Relaxed crystal structures

PtSiS (Pca21), relaxed in r2SCAN+rVV10:
{"group": "Pca2_1", "cell": {"a": 5.783, "b": 5.866, "c": 5.731}, "sites": [["Pt", "4a", 1.0115, 0.2392, 0], ["Si", "4a", 0.6078, 0.8679, 0.6108], ["S", "4a", 0.3885, 0.6404, 0.3964]]}

MoSiN2S (P3m1), relaxed in r2SCAN+rVV10:
{"group": "P3m1", "cell": {"a": 2.964, "c": 8.201}, "sites": [["S", "1b", "1/3", "2/3", 0], ["Mo", "1a", 0, 0, 0.1985], ["N", "1b", "1/3", "2/3", 0.3469], ["Si", "1b", "1/3", "2/3", 0.5589], ["N", "1c", "2/3", "1/3", 0.6153]]}

Si3B2C3S2 (P3m1), relaxed in r2SCAN+rVV10:
{"group": "P3m1", "cell": {"a": 3.07, "c": 14.485}, "sites": [["S", "1a", 0, 0, 0], ["B", "1b", "1/3", "2/3", 0.0599], ["C", "1b", "1/3", "2/3", 0.1695], ["Si", "1c", "2/3", "1/3", 0.2138], ["C", "1c", "2/3", "1/3", 0.3436], ["Si", "1a", 0, 0, 0.3873], ["C", "1a", 0, 0, 0.5171], ["Si", "1b", "1/3", "2/3", 0.561], ["B", "1b", "1/3", "2/3", 0.7008], ["S", "1c", "2/3", "1/3", 0.7579]]}

Si4BC4S (P3m1), relaxed in r2SCAN+rVV10:
{"group": "P3m1", "cell": {"a": 3.071, "c": 27.084}, "sites": [["S", "1a", 0, 0, 0], ["B", "1b", "1/3", "2/3", 0.032], ["C", "1b", "1/3", "2/3", 0.0906], ["Si", "1c", "2/3", "1/3", 0.1144], ["C", "1c", "2/3", "1/3", 0.1841], ["Si", "1b", "1/3", "2/3", 0.2073], ["C", "1b", "1/3", "2/3", 0.2768], ["Si", "1a", 0, 0, 0.3003], ["C", "1a", 0, 0, 0.37], ["Si", "1b", "1/3", "2/3", 0.3932], ["C", "1b", "1/3", "2/3", 0.4627], ["Si", "1c", "2/3", "1/3", 0.4862], ["C", "1c", "2/3", "1/3", 0.5559], ["Si", "1b", "1/3", "2/3", 0.5791], ["C", "1b", "1/3", "2/3", 0.6487], ["Si", "1a", 0, 0, 0.6721], ["C", "1a", 0, 0, 0.7419], ["Si", "1b", "1/3", "2/3", 0.7652], ["B", "1b", "1/3", "2/3", 0.84], ["S", "1c", "2/3", "1/3", 0.8705]]}

Si4BC4S (P-3m1), relaxed in r2SCAN+rVV10:
{"group": "P-3m1", "cell": {"a": 3.075, "c": 27.077}, "sites": [["Si", "2c", 0, 0, 0.0439], ["C", "2d", "1/3", "2/3", 0.0676], ["Si", "2d", "1/3", "2/3", 0.1371], ["C", "2d", "2/3", "1/3", 0.1603], ["Si", "2d", "2/3", "1/3", 0.2299], ["C", "2c", 0, 0, 0.2532], ["Si", "2c", 0, 0, 0.3227], ["C", "2d", "1/3", "2/3", 0.3463], ["B", "2d", "1/3", "2/3", 0.405], ["S", "2d", "2/3", "1/3", 0.437]]}
